Relaxed structures: Fm-3m TaC(100) on P6/mmm TaB2(10-11)

4 cells of TaC(100) on 3 of TaB2(10-11), with [01-1] along [1-10-1]; the film is strained by +3.8% and −4.6% in the plane and +0.3% along its normal. The learned potential PET-MAD placed the film on the substrate, for up to three pairs of terminations. DFT then relaxed up to 6 Å on each side of the interface, with the rest of the substrate held and the rest of the film rigid, and the same atoms of each slab alone.

The interface (36 B, 24 C and 42 Ta atoms), relaxed in r2SCAN+rVV10:
102
Lattice="-4.623 -4.2523 0 4.623 -4.2523 0 0 0 38.4" pbc="T T F"
B 0.002 -6.666 7.014
B -1.539 -2.414 7.014
B 1.543 -2.414 7.014
B -1.54 -6.013 7.289
B 1.542 -6.013 7.289
B 0.001 -1.761 7.289
Ta -3.081 -4.194 7.42
Ta 0.001 -4.194 7.42
Ta 3.083 -4.194 7.42
B -1.54 -4.918 9.055
B 1.542 -4.918 9.055
B 0.001 -0.666 9.055
Ta 0.002 -6.734 9.411
Ta -1.54 -2.481 9.411
Ta 1.542 -2.481 9.411
B -3.082 -4.327 9.734
B 0 -4.327 9.734
B 3.082 -4.327 9.734
B -3.082 -3.18 11.125
B 0 -3.18 11.125
B 3.082 -3.18 11.125
Ta -1.541 -5.023 11.467
Ta 1.541 -5.023 11.467
Ta 0 -0.771 11.467
B 0 -6.873 11.816
B -1.541 -2.62 11.816
B 1.541 -2.62 11.816
B 0 -5.756 13.201
B -1.541 -1.504 13.201
B 1.541 -1.504 13.201
Ta -3.082 -3.343 13.546
Ta -0.002 -3.344 13.54
Ta 3.084 -3.344 13.54
B -1.54 -5.186 13.9
B 1.541 -5.179 13.898
B -0.001 -0.934 13.9
B -0.005 -8.3 15.277
B 1.541 -4.055 15.297
B -1.536 -4.047 15.277
Ta 0.006 -5.884 15.625
Ta -1.547 -1.632 15.626
Ta 1.541 -1.633 15.612
B -3.082 -3.462 15.977
B 0.019 -3.477 15.983
B 3.063 -3.477 15.983
B -1.531 -6.64 17.402
B -0.009 -2.388 17.403
B 1.541 -6.585 17.46
Ta 0.034 -8.445 17.613
Ta -1.574 -4.192 17.613
Ta 1.541 -4.219 17.759
B -0.043 -6.047 18.081
B -1.499 -1.795 18.081
B 1.541 -1.833 18.111
C -3.082 -4.934 19.243
Ta 1.543 -6.944 19.959
C 1.542 -4.751 20.173
C -0.798 -6.96 20.295
Ta -0.619 -4.842 20.328
Ta 3.702 -4.842 20.328
C -0.741 -2.707 20.296
Ta 1.541 -2.638 20.42
C 1.542 -6.973 22.352
Ta -0.649 -6.964 22.497
C -0.765 -4.832 22.5
Ta 1.544 -4.85 22.511
C 3.85 -4.832 22.5
Ta -0.892 -2.712 22.497
C 1.542 -2.699 22.519
Ta -3.082 -4.812 22.578
C -0.781 -6.967 24.738
Ta 1.538 -6.961 24.734
C -3.077 -4.84 24.734
Ta -0.761 -4.838 24.699
C 1.545 -4.835 24.729
Ta 3.843 -4.841 24.699
C -0.762 -2.714 24.738
Ta 1.55 -2.711 24.685
Ta -0.77 -6.964 26.957
C 1.542 -6.964 26.957
Ta -3.081 -4.838 26.957
C -0.77 -4.838 26.957
Ta 1.542 -4.838 26.957
C 3.853 -4.838 26.957
Ta -0.769 -2.712 26.957
C 1.542 -2.712 26.957
Ta 1.542 -6.966 29.129
Ta -0.769 -4.84 29.129
Ta 3.853 -4.84 29.129
Ta 1.542 -2.714 29.129
C -0.771 -6.966 29.209
C -3.083 -4.84 29.209
C 1.54 -4.84 29.209
C -0.771 -2.714 29.209
Ta -0.765 -6.965 31.267
Ta -3.077 -4.839 31.267
Ta 1.546 -4.839 31.267
Ta -0.765 -2.713 31.267
C 1.546 -6.966 31.502
C -0.765 -4.84 31.502
C 3.858 -4.84 31.502
C 1.546 -2.713 31.502

The strained slab of Fm-3m TaC(100) alone (24 C and 24 Ta atoms), relaxed in r2SCAN+rVV10:
48
Lattice="-4.623 -4.2523 0 4.623 -4.2523 0 0 0 25.6" pbc="T T F"
C -0.769 -7.018 7.137
C -3.081 -4.892 7.137
C 1.542 -4.891 7.137
C -0.769 -2.765 7.137
Ta 1.542 -7.018 7.353
Ta -0.769 -4.891 7.353
Ta 3.854 -4.891 7.354
Ta 1.542 -2.765 7.354
C 1.542 -7.018 9.426
C -0.768 -4.891 9.426
C 3.855 -4.891 9.426
C 1.542 -2.765 9.426
Ta -0.767 -7.017 9.489
Ta -3.078 -4.891 9.489
Ta 1.544 -4.892 9.489
Ta -0.776 -2.765 9.489
Ta 1.544 -7.018 11.646
Ta -0.77 -4.891 11.646
Ta 3.853 -4.891 11.646
Ta 1.544 -2.765 11.646
C -0.769 -7.018 11.707
C -3.081 -4.892 11.707
C 1.542 -4.891 11.707
C -0.768 -2.765 11.707
Ta -0.769 -7.018 13.913
C 1.542 -7.018 13.913
Ta -3.08 -4.891 13.913
C -0.769 -4.891 13.913
Ta 1.542 -4.891 13.913
C 3.854 -4.891 13.913
Ta -0.769 -2.765 13.913
C 1.542 -2.765 13.913
Ta 1.543 -7.019 16.085
Ta -0.769 -4.893 16.085
Ta 3.854 -4.893 16.085
Ta 1.543 -2.767 16.085
C -0.771 -7.019 16.166
C -3.082 -4.893 16.166
C 1.541 -4.893 16.166
C -0.771 -2.767 16.166
Ta -0.765 -7.018 18.224
Ta -3.076 -4.892 18.224
Ta 1.547 -4.892 18.224
Ta -0.765 -2.766 18.224
C 1.547 -7.019 18.458
C -0.765 -4.893 18.458
C 3.858 -4.893 18.458
C 1.547 -2.767 18.458
